Relaxed crystal structures

BaCu2GeS4 (P3121), relaxed in r2SCAN:
{"group": "P3_121", "cell": {"a": 6.229, "c": 15.446}, "sites": [["Ba", "3a", 0.4318, 0, "1/3"], ["Cu", "6c", 0.0684, 0.4218, 0.4221], ["Ge", "3b", 0.2886, 0, "5/6"], ["S", "6c", 0.0461, 0.5306, 0.0528], ["S", "6c", 0.0944, 0.7632, 0.498]]}

Ba2GeS4 (Pnma), relaxed in r2SCAN:
{"group": "Pnma", "cell": {"a": 8.991, "b": 6.874, "c": 12.476}, "sites": [["Ba", "4c", 0.0175, 0.25, 0.1711], ["Ba", "4c", 0.3744, 0.25, 0.923], ["Ge", "4c", 0.2737, 0.25, 0.5748], ["S", "4c", 0.0168, 0.25, 0.9085], ["S", "4c", 0.1877, 0.25, 0.4081], ["S", "8d", 0.1756, 0.5115, 0.6463]]}

Ba2GeS4 (P21/m), relaxed in r2SCAN:
{"group": "P2_1/m", "cell": {"a": 6.795, "b": 6.845, "c": 8.93, "beta": 108.95}, "sites": [["Ba", "2e", 0.2104, 0.25, 0.043], ["Ba", "2e", 0.2877, 0.25, 0.5755], ["Ge", "2e", 0.7906, 0.25, 0.2116], ["S", "2e", 0.5832, 0.25, 0.3588], ["S", "2e", 0.6353, 0.25, 0.9506], ["S", "4f", -0.0013, 0.0037, 0.7273]]}

Li2PbGeS4 (I-42m), relaxed in r2SCAN:
{"group": "I-42m", "cell": {"a": 6.523, "c": 7.872}, "sites": [["Li", "4d", 0, 0.5, 0.25], ["Pb", "2a", 0, 0, 0], ["Ge", "2b", 0, 0, 0.5], ["S", "8i", 0.197, 0.197, 0.3388]]}

Na5AgGe2S7 (C2/c), relaxed in r2SCAN:
{"group": "C2/c", "cell": {"a": 9.154, "b": 10.255, "c": 14.779, "beta": 103.89}, "sites": [["Na", "4a", 0, 0, 0], ["Na", "8f", 0.119, 0.3549, 0.0816], ["Na", "8f", 0.2435, 0.2236, 0.3599], ["Ag", "4e", 0, 0.9166, 0.25], ["Ge", "8f", 0.1592, 0.4223, 0.8603], ["S", "4e", 0, 0.4576, 0.25], ["S", "8f", 0.0625, 0.2368, 0.8928], ["S", "8f", 0.1307, 0.1128, 0.1837], ["S", "8f", 0.1953, 0.4338, 0.4746]]}
